Relaxed structures from a DFT study of an adlayer of Cp on W(110)

They can include metastable forms and reference structures, such as a clean host or a free molecule. Learned potentials proposed many of the starting structures, and made any amorphous part.

A slab (C20H20W64), relaxed in rev-vdW-DF2 with the first 32 atoms held:
104
Lattice="10.9878 0 0 -3.6626 10.3594 0 0 0 25" pbc="T T F"
W 0 0 6
W 2.747 0 6
W 5.494 0 6
W 8.241 0 6
W -0.916 2.59 6
W 1.831 2.59 6
W 4.578 2.59 6
W 7.325 2.59 6
W -1.831 5.18 6
W 0.916 5.18 6
W 3.663 5.18 6
W 6.41 5.18 6
W -2.747 7.769 6
W 0 7.769 6
W 2.747 7.769 6
W 5.494 7.769 6
W 0.916 1.295 8.243
W 3.663 1.295 8.243
W 6.41 1.295 8.243
W 9.156 1.295 8.243
W 0 3.885 8.243
W 2.747 3.885 8.243
W 5.494 3.885 8.243
W 8.241 3.885 8.243
W -0.916 6.475 8.243
W 1.831 6.475 8.243
W 4.578 6.475 8.243
W 7.325 6.475 8.243
W -1.831 9.064 8.243
W 0.916 9.064 8.243
W 3.663 9.064 8.243
W 6.41 9.064 8.243
W -0.911 2.584 10.497
W 1.821 2.596 10.469
W 4.583 2.583 10.495
W 7.316 2.597 10.469
W -1.811 5.167 10.457
W 0.923 5.177 10.495
W 3.682 5.165 10.457
W 6.416 5.177 10.497
W -2.742 7.763 10.495
W -0.009 7.777 10.469
W 2.752 7.764 10.497
W 5.484 7.776 10.469
W -3.643 10.345 10.457
W 1.851 10.346 10.457
W -0.909 10.357 10.497
W 4.586 10.357 10.495
W 3.649 1.302 12.582
W 9.145 1.305 12.582
W 1.82 6.485 12.582
W 7.312 6.482 12.582
W 0.003 3.885 12.729
W 5.495 3.881 12.729
W -1.831 9.061 12.729
W 3.666 9.065 12.729
W 0.926 1.281 12.759
W 6.423 1.284 12.752
W 2.761 3.876 12.752
W 8.257 3.879 12.759
W -0.902 6.464 12.752
W 4.589 6.461 12.759
W 0.932 9.059 12.759
W 6.424 9.056 12.752
C 4.727 0.527 14.591
C 10.235 0.546 14.59
C 2.909 5.725 14.591
C 8.39 5.707 14.591
C -1.218 3.848 14.766
C 4.251 3.838 14.763
C 5.122 5.044 14.766
C -0.37 5.071 14.763
C -3.074 9.018 14.763
C 2.444 9.028 14.766
C -2.203 10.225 14.766
C 3.292 10.25 14.763
C 0.612 1.07 14.868
H 3.849 1.136 14.887
C 6.084 1.078 14.86
H 9.368 1.171 14.886
C 8.352 4.245 14.868
C 2.842 4.263 14.86
C 4.275 6.249 14.868
C -1.241 6.258 14.86
H 2.042 6.35 14.886
H 7.512 6.316 14.886
C 1.026 9.425 14.868
C 6.505 9.443 14.86
H 4.572 2.941 15.288
H -0.877 2.959 15.292
H 6.073 5.019 15.292
H 0.581 5.067 15.289
H -2.753 8.122 15.289
H 2.786 8.139 15.292
H -1.252 10.199 15.292
H 4.244 10.247 15.289
H 0.817 1.836 15.622
H 6.275 1.849 15.613
H 2.179 3.826 15.613
H 7.698 3.797 15.623
H -1.05 7.029 15.613
H 4.479 7.015 15.623
H 0.373 8.976 15.623
H 5.842 9.006 15.613

A slab (C20H20W64), relaxed in rev-vdW-DF2 with the first 32 atoms held:
104
Lattice="10.9878 0 0 -3.6626 10.3594 0 0 0 25" pbc="T T F"
W 0 0 6
W 2.747 0 6
W 5.494 0 6
W 8.241 0 6
W -0.916 2.59 6
W 1.831 2.59 6
W 4.578 2.59 6
W 7.325 2.59 6
W -1.831 5.18 6
W 0.916 5.18 6
W 3.663 5.18 6
W 6.41 5.18 6
W -2.747 7.769 6
W 0 7.769 6
W 2.747 7.769 6
W 5.494 7.769 6
W 0.916 1.295 8.243
W 3.663 1.295 8.243
W 6.41 1.295 8.243
W 9.156 1.295 8.243
W 0 3.885 8.243
W 2.747 3.885 8.243
W 5.494 3.885 8.243
W 8.241 3.885 8.243
W -0.916 6.475 8.243
W 1.831 6.475 8.243
W 4.578 6.475 8.243
W 7.325 6.475 8.243
W -1.831 9.064 8.243
W 0.916 9.064 8.243
W 3.663 9.064 8.243
W 6.41 9.064 8.243
W 0.003 0.008 10.496
W 8.243 0 10.484
W 1.812 2.598 10.485
W 4.576 2.583 10.496
W 7.324 2.592 10.484
W 10.054 2.598 10.467
W -1.828 5.188 10.496
W 0.935 5.173 10.485
W 3.681 5.171 10.466
W 6.411 5.179 10.484
W -0.019 7.778 10.485
W 2.745 7.762 10.496
W 5.492 7.771 10.484
W 8.223 7.778 10.467
W -0.897 10.352 10.485
W 1.849 10.351 10.466
W 0.97 1.329 12.616
W 3.61 1.265 12.615
W 1.78 6.446 12.615
W -0.863 6.509 12.617
W 6.409 1.279 12.721
W 9.158 1.314 12.72
W 5.5 3.869 12.701
W 8.237 3.902 12.701
W 4.578 6.459 12.721
W 7.327 6.493 12.719
W 3.669 9.049 12.701
W 6.405 9.082 12.701
W -0.008 3.88 12.768
W 2.759 3.892 12.768
W -1.839 9.06 12.768
W 0.927 9.072 12.769
C 4.62 0.348 14.615
C -0.027 2.256 14.621
C 2.79 5.527 14.616
C -1.859 7.436 14.621
C 8.666 2.745 14.737
C 5.08 5.03 14.738
C 6.835 7.924 14.736
C 3.248 10.21 14.739
C 5.961 0.984 14.816
C 9.62 1.615 14.814
C 4.301 3.775 14.755
C 9.442 4.002 14.755
C 4.13 6.163 14.816
C 7.789 6.795 14.813
C 2.47 8.956 14.756
C 7.61 9.181 14.753
H 3.707 0.886 14.948
C -0.122 3.706 14.899
C 2.877 4.076 14.896
H 1.877 6.066 14.949
C -1.955 8.886 14.899
C 1.046 9.256 14.897
H 0.886 1.722 14.956
H -0.946 6.902 14.958
H 4.698 2.875 15.213
H 9.042 4.902 15.211
H 6.038 5.093 15.25
H 2.867 8.056 15.214
H 7.208 10.081 15.207
H 7.71 2.68 15.251
H 5.879 7.858 15.25
H 4.206 10.273 15.25
H 9.48 0.887 15.623
H 6.1 1.713 15.623
H 2.252 3.527 15.6
H 0.506 4.264 15.593
H 7.649 6.066 15.621
H 4.27 6.892 15.623
H 0.421 8.707 15.6
H -1.329 9.445 15.594

A slab (C20H20W64), relaxed in rev-vdW-DF2 with the first 32 atoms held:
104
Lattice="10.9878 0 0 -3.6626 10.3594 0 0 0 25" pbc="T T F"
W 0 0 6
W 2.747 0 6
W 5.494 0 6
W 8.241 0 6
W -0.916 2.59 6
W 1.831 2.59 6
W 4.578 2.59 6
W 7.325 2.59 6
W -1.831 5.18 6
W 0.916 5.18 6
W 3.663 5.18 6
W 6.41 5.18 6
W -2.747 7.769 6
W 0 7.769 6
W 2.747 7.769 6
W 5.494 7.769 6
W 0.916 1.295 8.243
W 3.663 1.295 8.243
W 6.41 1.295 8.243
W 9.156 1.295 8.243
W 0 3.885 8.243
W 2.747 3.885 8.243
W 5.494 3.885 8.243
W 8.241 3.885 8.243
W -0.916 6.475 8.243
W 1.831 6.475 8.243
W 4.578 6.475 8.243
W 7.325 6.475 8.243
W -1.831 9.064 8.243
W 0.916 9.064 8.243
W 3.663 9.064 8.243
W 6.41 9.064 8.243
W 5.481 0.014 10.466
W 10.974 0.014 10.466
W -0.917 2.591 10.484
W 1.833 2.589 10.484
W 4.577 2.591 10.484
W 7.327 2.589 10.484
W -1.825 5.185 10.496
W 0.929 5.165 10.466
W 3.669 5.185 10.496
W 6.423 5.166 10.466
W 0.014 7.754 10.485
W 2.734 7.785 10.485
W 5.508 7.754 10.485
W 8.227 7.785 10.485
W -0.922 10.354 10.496
W 4.572 10.354 10.496
W -0.902 6.536 12.616
W 4.591 6.535 12.616
W -1.842 9.005 12.616
W 3.652 9.005 12.616
W 0.9 1.288 12.721
W 3.646 1.295 12.701
W 6.394 1.289 12.72
W 9.139 1.295 12.7
W 0.016 3.892 12.719
W 2.764 3.886 12.701
W 5.51 3.892 12.719
W 8.259 3.886 12.7
W 1.83 6.465 12.768
W 7.324 6.465 12.768
W 0.918 9.077 12.768
W 6.412 9.077 12.768
C 0.303 5.904 14.621
C 5.796 5.903 14.621
C -3.046 9.647 14.617
C 2.448 9.647 14.618
C 4.88 1.282 14.739
C 10.375 1.283 14.737
C 1.527 3.904 14.736
C 7.022 3.905 14.735
C 3.956 0.131 14.755
C 9.45 0.131 14.753
C 0.771 0.764 14.816
C 6.265 0.763 14.816
C 0.144 4.428 14.815
C 5.639 4.427 14.815
C 2.455 5.054 14.753
C 7.949 5.055 14.753
C 1.702 6.298 14.898
C 7.195 6.298 14.898
C 1.05 9.248 14.897
C 6.544 9.248 14.897
H -0.505 6.588 14.957
H 4.988 6.587 14.957
H -2.235 8.965 14.952
H 3.258 8.964 14.953
H 2.974 0.206 15.211
H 8.468 0.207 15.21
H 1.784 2.98 15.25
H 7.28 2.981 15.25
H 3.437 4.975 15.208
H 8.931 4.977 15.208
H 4.621 2.207 15.251
H 10.116 2.207 15.25
H 1.411 1.138 15.624
H 6.905 1.138 15.623
H -0.495 4.053 15.623
H 5.001 4.052 15.624
H 2.02 7.074 15.594
H 7.511 7.075 15.594
H 0.737 8.471 15.595
H 6.233 8.474 15.597

A slab (C25H25W64), relaxed in rev-vdW-DF2 with the first 32 atoms held:
114
Lattice="10.9878 0 0 -3.6626 10.3594 0 0 0 25" pbc="T T F"
W 0 0 6
W 2.747 0 6
W 5.494 0 6
W 8.241 0 6
W -0.916 2.59 6
W 1.831 2.59 6
W 4.578 2.59 6
W 7.325 2.59 6
W -1.831 5.18 6
W 0.916 5.18 6
W 3.663 5.18 6
W 6.41 5.18 6
W -2.747 7.769 6
W 0 7.769 6
W 2.747 7.769 6
W 5.494 7.769 6
W 0.916 1.295 8.243
W 3.663 1.295 8.243
W 6.41 1.295 8.243
W 9.156 1.295 8.243
W 0 3.885 8.243
W 2.747 3.885 8.243
W 5.494 3.885 8.243
W 8.241 3.885 8.243
W -0.916 6.475 8.243
W 1.831 6.475 8.243
W 4.578 6.475 8.243
W 7.325 6.475 8.243
W -1.831 9.064 8.243
W 0.916 9.064 8.243
W 3.663 9.064 8.243
W 6.41 9.064 8.243
W 10.078 2.564 10.447
W 2.74 7.773 10.445
W 2.732 0.006 10.471
W 5.484 0.01 10.522
W 8.234 0.017 10.508
W 1.836 2.593 10.494
W 4.574 2.579 10.514
W 7.33 2.586 10.512
W -1.823 5.168 10.481
W 0.919 5.196 10.492
W 3.666 5.185 10.492
W 6.418 5.183 10.453
W -0.004 7.79 10.48
W 5.475 7.772 10.48
W 8.238 7.759 10.496
W -3.652 10.352 10.501
W -0.016 3.792 12.642
W 8.293 3.909 12.627
W 4.546 6.464 12.6
W 7.302 6.501 12.612
W 0.845 9.101 12.595
W 9.128 1.233 12.706
W 0.939 1.284 12.675
W 3.685 1.393 12.724
W 5.592 3.953 12.674
W 1.761 6.425 12.694
W 3.563 8.993 12.702
W 6.371 9.051 12.694
W 2.741 3.95 12.758
W -0.947 6.533 12.761
W -1.831 9.099 12.771
W 6.429 1.31 12.883
C 3.572 3.01 14.634
C -1.047 4.665 14.591
C 5.628 10.13 14.644
C 8.133 0.741 14.717
C 4.664 1.956 14.714
C 4.28 4.339 14.665
C 1.303 5.136 14.697
C 0.523 6.434 14.662
C 5.044 8.764 14.699
C 5.94 2.721 14.798
C 0.283 4.038 14.77
C -0.932 6.13 14.837
C 3.239 10.244 14.802
H 0.319 1.24 14.949
C 5.674 4.127 14.902
C 3.625 8.857 14.93
H 9.036 4.173 15.005
H -2.996 8.906 15.008
C -2.162 9.63 14.984
H 3.842 5.247 15.081
H 5.593 7.907 15.101
H 0.913 7.297 15.212
H 6.007 0.188 15.343
C 1.193 0.673 15.303
H 2.745 2.856 15.325
H 4.487 1.159 15.447
H 6.797 2.38 15.37
H 6.338 4.857 15.367
H 3.039 8.098 15.445
H 6.427 10.333 15.357
H 8.268 1.527 15.474
H 0.416 3.234 15.495
H 2.087 5.094 15.464
H -1.541 6.592 15.614
C -1.066 9.293 15.88
H -0.619 8.311 15.976
C 1.99 1.075 16.369
H 7.45 7.447 16.544
C 2.871 0.01 16.707
H 1.932 2.024 16.9
C 6.963 6.545 16.918
H 4.831 7.196 17.17
H 8.693 5.155 17.267
C 7.623 5.349 17.323
C 5.592 6.422 17.268
H 3.598 0.025 17.519
C 6.662 4.499 17.91
C 5.409 5.159 17.875
H 6.855 3.516 18.339
H 4.471 4.77 18.27

A slab (C25H25W64), relaxed in rev-vdW-DF2 with the first 32 atoms held:
114
Lattice="10.9878 0 0 -3.6626 10.3594 0 0 0 25" pbc="T T F"
W 0 0 6
W 2.747 0 6
W 5.494 0 6
W 8.241 0 6
W -0.916 2.59 6
W 1.831 2.59 6
W 4.578 2.59 6
W 7.325 2.59 6
W -1.831 5.18 6
W 0.916 5.18 6
W 3.663 5.18 6
W 6.41 5.18 6
W -2.747 7.769 6
W 0 7.769 6
W 2.747 7.769 6
W 5.494 7.769 6
W 0.916 1.295 8.243
W 3.663 1.295 8.243
W 6.41 1.295 8.243
W 9.156 1.295 8.243
W 0 3.885 8.243
W 2.747 3.885 8.243
W 5.494 3.885 8.243
W 8.241 3.885 8.243
W -0.916 6.475 8.243
W 1.831 6.475 8.243
W 4.578 6.475 8.243
W 7.325 6.475 8.243
W -1.831 9.064 8.243
W 0.916 9.064 8.243
W 3.663 9.064 8.243
W 6.41 9.064 8.243
W -2.746 7.795 10.437
W 0.01 0.009 10.494
W 2.746 0.003 10.508
W 1.809 2.612 10.508
W 4.566 2.572 10.46
W 7.327 2.606 10.485
W 10.061 2.599 10.497
W -1.821 5.165 10.501
W 0.935 5.185 10.468
W 3.655 5.167 10.497
W 6.41 5.168 10.498
W 0.003 7.768 10.476
W 2.754 7.767 10.514
W 5.481 7.777 10.471
W 1.84 10.351 10.462
W 4.568 10.358 10.47
W 3.608 1.301 12.646
W 9.091 1.332 12.586
W 5.498 3.878 12.64
W -0.929 6.509 12.572
W 7.348 6.508 12.592
W 6.396 9.133 12.644
W 6.374 1.285 12.692
W 2.72 3.856 12.687
W 1.836 6.453 12.696
W -1.82 9.029 12.717
W 0.916 9.061 12.741
W 3.683 9.076 12.717
W 0.946 1.237 12.805
W -0.059 3.878 12.753
W 4.608 6.476 12.815
W 8.191 3.99 12.942
H -0.258 2.937 14.43
H 0.309 4.676 14.478
C 1.458 4.726 14.486
C -3.193 9.765 14.473
C 4.595 0.352 14.614
H 9.245 1.156 14.555
H 6.663 9.49 14.601
C 9.678 3.388 14.732
C 6.581 4.344 14.674
C 5.129 4.776 14.679
C 7.382 5.599 14.676
C 6.395 6.744 14.662
C 5.904 1.026 14.797
H 0.864 6.893 14.812
C 2.501 9.016 14.787
C 3.221 10.284 14.754
C 8.875 2.166 14.929
C 5.039 6.231 14.91
C 1.071 9.27 14.879
H 3.666 0.857 14.956
C 0.742 0.763 15.065
C 1.592 6.101 15.055
C -2.206 8.868 15.101
H 4.42 4.138 15.201
H 6.674 7.651 15.194
H -2.349 7.793 15.161
H 2.952 8.112 15.186
H 4.198 10.346 15.219
H -0.106 1.377 15.37
H 2.171 2.789 15.377
H 6.828 3.568 15.404
H 8.217 5.688 15.374
H 6.013 1.855 15.499
C 2.111 3.866 15.468
H 0.407 8.695 15.514
H 4.428 6.636 15.72
C -1.315 4.069 16.023
C 1.689 0.543 16.148
H -0.816 5.015 16.244
C -1.586 9.592 16.18
C 8.417 2.166 16.263
C 2.217 5.994 16.302
C 2.555 4.642 16.535
H 7.845 1.386 16.757
H 1.969 1.305 16.876
C 8.906 3.335 16.907
H -0.933 9.149 16.931
H 2.367 6.813 17.006
H 3.076 4.265 17.416
H 8.692 3.609 17.94

A slab (C25H25W64), relaxed in rev-vdW-DF2 with the first 32 atoms held:
114
Lattice="10.9878 0 0 -3.6626 10.3594 0 0 0 25" pbc="T T F"
W 0 0 6
W 2.747 0 6
W 5.494 0 6
W 8.241 0 6
W -0.916 2.59 6
W 1.831 2.59 6
W 4.578 2.59 6
W 7.325 2.59 6
W -1.831 5.18 6
W 0.916 5.18 6
W 3.663 5.18 6
W 6.41 5.18 6
W -2.747 7.769 6
W 0 7.769 6
W 2.747 7.769 6
W 5.494 7.769 6
W 0.916 1.295 8.243
W 3.663 1.295 8.243
W 6.41 1.295 8.243
W 9.156 1.295 8.243
W 0 3.885 8.243
W 2.747 3.885 8.243
W 5.494 3.885 8.243
W 8.241 3.885 8.243
W -0.916 6.475 8.243
W 1.831 6.475 8.243
W 4.578 6.475 8.243
W 7.325 6.475 8.243
W -1.831 9.064 8.243
W 0.916 9.064 8.243
W 3.663 9.064 8.243
W 6.41 9.064 8.243
W -0.901 2.562 10.443
W 6.42 5.183 10.449
W 2.742 7.784 10.432
W 2.732 0.007 10.476
W 5.484 0.009 10.518
W 8.238 0.018 10.502
W 1.836 2.596 10.502
W 4.574 2.583 10.528
W 7.333 2.586 10.52
W 0.913 5.185 10.489
W 3.667 5.18 10.499
W 9.163 5.159 10.477
W -0.013 7.788 10.483
W 5.477 7.77 10.475
W 8.242 7.757 10.498
W -3.651 10.352 10.498
W 0.033 3.866 12.647
W 8.278 3.905 12.608
W 1.82 6.489 12.626
W 4.581 6.467 12.591
W 7.317 6.487 12.624
W 0.848 9.08 12.607
W 0.923 1.299 12.674
W 9.139 1.252 12.707
W 3.684 1.377 12.723
W 5.582 3.955 12.683
W 3.584 9.013 12.694
W 6.378 9.046 12.682
W 2.697 3.906 12.822
W -0.949 6.5 12.78
W -1.839 9.104 12.762
W 6.415 1.28 12.886
C 3.613 2.895 14.634
C 0.614 6.868 14.649
C 5.67 10.097 14.638
C 8.193 0.719 14.726
C 4.73 1.867 14.701
C 4.282 4.237 14.68
C 0.891 4.478 14.706
C -0.579 4.843 14.651
C 1.629 5.79 14.734
C 5.071 8.737 14.673
C 5.984 2.665 14.806
H -2.911 8.977 14.844
C 3.289 10.236 14.801
H 0.264 1.314 14.862
C 5.681 4.06 14.915
C -0.736 6.301 14.88
C 3.653 8.841 14.907
C -2.125 9.75 15
H -1.314 4.197 15.149
H 3.824 5.119 15.113
H 0.841 7.854 15.069
H 5.612 7.869 15.06
C 1.134 0.773 15.276
H 6.485 10.283 15.337
H 6.071 0.176 15.366
H 4.549 1.066 15.431
H 6.852 2.344 15.37
H 2.82 2.699 15.353
H 6.335 4.806 15.366
H 3.065 8.089 15.43
H 8.333 1.502 15.484
H 1.155 3.724 15.453
H 2.404 5.934 15.495
H -1.419 6.679 15.638
C -1.143 9.442 16.015
H -0.686 8.472 16.174
H 7.486 7.439 16.337
C 1.816 1.213 16.409
C 7.021 6.553 16.771
C 2.683 0.177 16.852
H 1.665 2.161 16.924
H 8.772 5.179 17.093
H 4.899 7.206 17.104
C 7.706 5.376 17.196
C 5.668 6.44 17.194
H 3.315 0.215 17.738
C 6.781 4.552 17.866
C 5.523 5.206 17.864
H 6.999 3.589 18.326
H 4.608 4.832 18.321
